Computed properties of BaLaAlO4 (Imma)

This crystal was modelled from BaSc2O4 (Fd-3m; itself a constructed crystal) by replacing 50% of the Sc by Al in an ordered pattern, then replacing Sc by La.

Structure relaxed by HSE06 in the program VASP. Also run on that structure: MS2 (GPAW). Relaxed separately: r2SCAN (VASP) and the machine-learned potential SevenNet-0.

Computing times, on virtual CPUs of a shared Intel Xeon server
Method | k-points | One run
HSE06 (VASP) | 3×3×3 | not given
r2SCAN (VASP) | 5×5×5 | not given
MS2 (GPAW) | 5×5×5 | 44 min on 8 CPUs
PBE0 (VASP) | 3×3×3 | not given
SevenNet-0 | n/a | under 1 s on 1 CPU
One run is the wall time to compute the 14-atom cell from scratch, at fixed geometry with those k-points, plus any analysis of its bands, orbitals and charges, which differs between methods. Semilocal runs correct the energies, forces and stresses of HSE06 (VASP) for a coarse k-mesh, and a single run's time leaves them out.

A machine-learned potential finds that this structure, once disturbed, distorts and gains at least 209 meV per atom. The HSE06 k-mesh is coarse, which can put its gap about 0.05 eV off.

{"space_group": "Imma (No. 74)", "abc_angstrom": [6.385, 7.365, 9.396], "angles": [90, 90, 90], "sites": [["O", "8h", 0, 0.0699, 0.7497], ["O", "8i", 0.2287, 0.75, 0.0446], ["La", "4a", 0, 0, 0], ["Al", "4d", 0.25, 0.25, 0.75], ["Ba", "4e", 0, 0.25, 0.3711]]}

Ba has 4 O at 2.38 to 2.62 Å; La has 6 O at 2.39 to 2.41 Å; Al has 6 O at 1.93 to 2.08 Å.

At 0 K, SevenNet-0 finds it unstable, with imaginary vibration at the zone centre (down to 174i cm⁻¹).

Property | Method and value
Band gap (eV) | HSE06 gives 3.51, r2SCAN gives 2.58, MS2 gives 2.39
Formation energy (eV/atom) | HSE06 gives −2.930, r2SCAN gives −3.096, SevenNet-0 gives −2.838
Volume per atom (Å³) | HSE06 gives 15.78, r2SCAN gives 15.77, SevenNet-0 gives 16.31
Harmonic-mean electron mass (m_e) | r2SCAN gives 0.701
Harmonic-mean hole mass (m_e) | r2SCAN gives 1.62

In HSE06 the gap is direct; the valence edge is mainly O p.